Relaxed structures from a DFT study of gaseous SiHFI; name: fluoroiodosilyl radical

They can include metastable forms and fragments. An ion may have rearranged or come apart. Learned potentials proposed many of the starting structures.

The neutral form of SiHFI (1 F, 1 H, 1 I and 1 Si atoms, doublet), relaxed in ωB97X-D3(BJ):
4
pbc="F F F"
Si -0.287 0.112 0.42
H 0.923 0.872 0.837
F -1.03 0.997 -0.692
I 0.394 -1.981 -0.564

The cation of SiHFI (1 F, 1 H, 1 I and 1 Si atoms, charge +1, singlet), relaxed in ωB97X-D3(BJ):
4
pbc="F F F"
Si 0.009 0.144 0.08
H 0.835 0.834 1.072
F -1.193 0.982 -0.421
I 0.349 -1.959 -0.731

The anion of SiHFI (1 F, 1 H, 1 I and 1 Si atoms, charge -1, singlet), relaxed in ωB97X-D3(BJ):
4
pbc="F F F"
Si -0.458 0.18 0.632
H 0.956 0.784 0.673
F -0.977 1.013 -0.722
I 0.479 -1.978 -0.583
